Relaxed structures: P42/ncm AuBr(001) on Fm-3m CsH(100)

9 cells of AuBr(001) on 8 of CsH(100), with [010] along [001]; the film is strained by +0.6% and +0.6% in the plane and −0.4% along its normal. The learned potential PET-MAD placed the film on the substrate, for up to three pairs of terminations. DFT then relaxed up to 6 Å on each side of the interface, with the rest of the substrate held and the rest of the film rigid, and the same atoms of each slab alone.

The interface (54 Au, 54 Br, 48 Cs and 48 H atoms), relaxed in r2SCAN+rVV10:
204
Lattice="8.9303 8.9303 0 -8.9303 8.9303 0 0 0 50.4" pbc="T T F"
H -0.005 4.459 7.434
H 4.46 4.459 7.434
Cs -2.233 6.696 7.369
Cs 2.232 6.696 7.369
H -4.47 8.924 7.434
H -0.005 8.924 7.434
H 4.46 8.924 7.434
H 8.925 8.924 7.434
Cs -6.698 11.161 7.369
Cs -2.233 11.161 7.369
Cs 2.232 11.161 7.369
Cs 6.698 11.161 7.369
H -0.005 13.389 7.434
H 4.46 13.389 7.434
Cs -2.233 15.626 7.369
Cs 2.232 15.626 7.369
H 2.224 2.231 10.509
Cs -4.454 4.474 10.523
Cs 0.012 4.474 10.523
H -2.241 6.696 10.509
H 2.224 6.696 10.509
H 6.69 6.696 10.509
Cs -8.919 8.939 10.523
Cs -4.454 8.939 10.523
Cs 0.012 8.939 10.523
Cs 4.477 8.939 10.523
H -2.241 11.161 10.509
H 2.224 11.161 10.509
H 6.69 11.161 10.509
Cs -4.454 13.404 10.523
Cs 0.012 13.404 10.523
H 2.224 15.626 10.509
H 0 0 13.689
Cs -2.233 2.233 13.689
Cs 2.233 2.233 13.689
H -4.465 4.465 13.689
H 0 4.465 13.689
H 4.465 4.465 13.689
Cs -6.698 6.698 13.689
Cs -2.233 6.698 13.689
Cs 2.233 6.698 13.689
Cs 6.698 6.698 13.689
H -4.465 8.93 13.689
H 0 8.93 13.689
H 4.465 8.93 13.689
Cs -2.233 11.163 13.689
Cs 2.233 11.163 13.689
H 0 13.396 13.689
Cs 0 0 16.846
H -2.233 2.233 16.846
H 2.233 2.233 16.846
Cs -4.465 4.465 16.846
Cs 0 4.465 16.846
Cs 4.465 4.465 16.846
H -6.698 6.698 16.846
H -2.233 6.698 16.846
H 2.233 6.698 16.846
H 6.698 6.698 16.846
Cs -4.465 8.93 16.846
Cs 0 8.93 16.846
Cs 4.465 8.93 16.846
H -2.233 11.163 16.846
H 2.233 11.163 16.846
Cs 0 13.396 16.846
Cs -2.209 2.245 20.047
Cs -2.272 6.706 20.047
Cs 2.228 6.68 19.97
H 0.01 8.939 20.025
H 4.446 8.94 20.025
Cs -2.264 11.175 20.049
Cs 2.227 11.211 19.991
Cs -2.2 15.638 20.046
H 0.003 4.483 20.096
H 4.455 4.485 20.096
Cs -6.701 6.75 20.134
H -4.456 8.94 20.133
H 8.913 8.942 20.133
Cs -6.7 11.123 20.116
H -0.002 13.398 20.109
H 4.457 13.397 20.109
Cs 0.04 8.939 23.075
Cs 4.429 8.938 23.074
H -2.239 2.246 23.223
Cs 0.021 4.51 23.249
Cs 4.448 4.511 23.246
H -2.22 6.716 23.22
H 2.235 6.713 23.172
H 6.69 6.716 23.22
H -2.222 11.177 23.225
H 2.234 11.176 23.189
H -6.694 6.738 23.278
H -6.694 11.154 23.27
Cs 0.007 13.385 23.303
Cs 4.459 13.384 23.3
Cs -4.402 8.946 23.519
Cs 8.874 8.946 23.506
Br 2.228 6.144 26.338
Br 2.228 12.047 26.382
Br -0.883 3.08 26.537
Br -3.591 6.172 26.522
Br -6.703 9.104 26.542
Br -3.598 12.012 26.539
Br -0.89 15.104 26.521
Br -0.846 9.107 26.583
Br 5.296 9.108 26.585
Au 2.226 4.7 28.394
Au 2.226 7.577 28.399
Au 2.226 10.598 28.419
Au 2.226 13.505 28.416
Au -0.741 4.592 28.511
Au -3.737 4.677 28.515
Au -6.704 7.581 28.497
Au -0.745 7.599 28.542
Au 5.197 7.601 28.545
Au -6.704 10.626 28.496
Au -3.738 13.524 28.514
Au -0.742 13.609 28.513
Au -0.749 1.665 28.579
Au -3.732 7.593 28.563
Au -3.729 10.595 28.58
Au -0.746 10.6 28.553
Au 5.198 10.601 28.555
Au -0.747 16.524 28.564
Br 2.227 3.232 30.423
Br 2.225 9.081 30.377
Br 2.227 14.98 30.433
Br -0.713 6.09 30.488
Br 5.164 6.091 30.49
Br -3.774 9.087 30.531
Br 8.227 9.088 30.531
Br -0.711 12.112 30.494
Br 5.163 12.113 30.496
Br -0.749 3.142 32.741
Br -3.726 6.119 32.741
Br 2.228 6.119 32.741
Br -6.703 9.096 32.741
Br -0.749 9.096 32.741
Br 5.204 9.096 32.741
Br -3.726 12.073 32.741
Br 2.228 12.073 32.741
Br -0.749 15.049 32.741
Au 0.736 3.149 34.721
Au -2.239 3.151 34.715
Au -5.216 6.128 34.715
Au -2.241 6.126 34.721
Au 0.738 6.128 34.715
Au 3.712 6.126 34.721
Au -8.193 9.104 34.715
Au -5.218 9.102 34.721
Au -2.239 9.104 34.715
Au 0.736 9.102 34.721
Au 3.715 9.104 34.715
Au 6.689 9.102 34.721
Au -5.216 12.081 34.715
Au -2.241 12.079 34.721
Au 0.738 12.081 34.715
Au 3.712 12.079 34.721
Au -2.239 15.058 34.715
Au 0.736 15.056 34.721
Br 2.227 3.149 36.693
Br -0.75 6.126 36.693
Br 5.204 6.126 36.693
Br -3.727 9.103 36.693
Br 2.227 9.103 36.693
Br 8.18 9.103 36.693
Br -0.75 12.08 36.693
Br 5.204 12.08 36.693
Br 2.227 15.056 36.693
Br -0.751 3.144 38.981
Br -3.728 6.121 38.981
Br 2.226 6.121 38.981
Br -6.704 9.098 38.981
Br -0.751 9.098 38.981
Br 5.203 9.098 38.981
Br -3.728 12.075 38.981
Br 2.226 12.075 38.981
Br -0.751 15.051 38.981
Au -0.751 1.653 40.954
Au -3.728 4.63 40.954
Au -0.75 4.635 40.953
Au 2.226 4.63 40.954
Au -6.704 7.607 40.954
Au -3.727 7.612 40.953
Au -0.751 7.607 40.954
Au 2.226 7.612 40.953
Au 5.203 7.607 40.954
Au -6.704 10.589 40.953
Au -3.728 10.584 40.954
Au -0.75 10.589 40.953
Au 2.226 10.584 40.954
Au 5.203 10.589 40.953
Au -3.727 13.566 40.953
Au -0.751 13.56 40.954
Au 2.226 13.566 40.953
Au -0.75 16.542 40.953
Br 2.229 3.144 42.939
Br -0.748 6.121 42.939
Br 5.206 6.121 42.939
Br -3.724 9.098 42.939
Br 2.229 9.098 42.939
Br 8.183 9.098 42.939
Br -0.748 12.075 42.939
Br 5.206 12.075 42.939
Br 2.229 15.051 42.939

The strained slab of P42/ncm AuBr(001) alone (54 Au and 54 Br atoms), relaxed in r2SCAN+rVV10:
108
Lattice="8.9303 8.9303 0 -8.9303 8.9303 0 0 0 30.24" pbc="T T F"
Br -0.759 3.147 6.903
Br -3.735 6.123 6.904
Br 2.218 6.124 6.902
Br -6.712 9.101 6.904
Br -0.759 9.101 6.903
Br 5.195 9.1 6.903
Br -3.736 12.078 6.903
Br 2.218 12.077 6.904
Br -0.758 15.054 6.903
Au -0.754 1.663 8.889
Au -3.731 4.639 8.889
Au -0.755 4.634 8.886
Au 2.222 4.64 8.889
Au -6.708 7.616 8.89
Au -3.731 7.611 8.887
Au -0.755 7.616 8.889
Au 2.222 7.61 8.886
Au 5.199 7.616 8.889
Au -6.708 10.588 8.887
Au -3.731 10.593 8.889
Au -0.754 10.587 8.886
Au 2.222 10.592 8.889
Au 5.199 10.587 8.886
Au -3.731 13.565 8.886
Au -0.754 13.569 8.889
Au 2.222 13.564 8.887
Au -0.754 16.541 8.887
Br 2.225 3.148 10.861
Br -0.753 6.123 10.862
Br 5.202 6.123 10.862
Br -3.728 9.1 10.861
Br 2.224 9.101 10.861
Br 8.178 9.1 10.861
Br -0.752 12.076 10.861
Br 5.201 12.076 10.861
Br 2.225 15.054 10.862
Br -0.748 3.152 13.14
Br -3.724 6.129 13.14
Br 2.229 6.129 13.14
Br -6.701 9.105 13.14
Br -0.748 9.105 13.14
Br 5.206 9.105 13.14
Br -3.724 12.082 13.14
Br 2.229 12.082 13.14
Br -0.748 15.059 13.14
Au -2.237 3.16 15.114
Au 0.738 3.158 15.119
Au -5.214 6.137 15.114
Au -2.239 6.135 15.119
Au 0.74 6.137 15.114
Au 3.714 6.135 15.119
Au -8.191 9.114 15.114
Au -5.216 9.112 15.119
Au -2.237 9.114 15.114
Au 0.738 9.112 15.119
Au 3.716 9.114 15.114
Au 6.691 9.112 15.119
Au -5.214 12.091 15.114
Au -2.239 12.089 15.119
Au 0.74 12.091 15.114
Au 3.714 12.089 15.119
Au -2.237 15.068 15.114
Au 0.737 15.066 15.119
Br 2.229 3.159 17.092
Br -0.748 6.136 17.092
Br 5.205 6.136 17.092
Br -3.725 9.112 17.092
Br 2.229 9.112 17.092
Br 8.182 9.112 17.092
Br -0.748 12.089 17.092
Br 5.205 12.089 17.092
Br 2.229 15.066 17.092
Br -0.749 3.154 19.379
Br -3.726 6.131 19.379
Br 2.228 6.131 19.379
Br -6.703 9.107 19.379
Br -0.749 9.107 19.379
Br 5.205 9.107 19.379
Br -3.726 12.084 19.379
Br 2.228 12.084 19.379
Br -0.749 15.061 19.379
Au -0.749 1.663 21.353
Au -3.726 4.639 21.353
Au -0.749 4.645 21.352
Au 2.228 4.639 21.353
Au -6.703 7.616 21.353
Au -3.725 7.621 21.352
Au -0.749 7.616 21.353
Au 2.228 7.621 21.352
Au 5.205 7.616 21.353
Au -6.702 10.598 21.352
Au -3.726 10.593 21.353
Au -0.749 10.598 21.352
Au 2.228 10.593 21.353
Au 5.205 10.598 21.352
Au -3.725 13.575 21.352
Au -0.749 13.57 21.353
Au 2.228 13.575 21.352
Au -0.749 16.552 21.352
Br 2.231 3.154 23.338
Br -0.746 6.13 23.338
Br 5.208 6.13 23.338
Br -3.723 9.107 23.338
Br 2.231 9.107 23.338
Br 8.184 9.107 23.338
Br -0.746 12.084 23.338
Br 5.208 12.084 23.338
Br 2.231 15.061 23.338
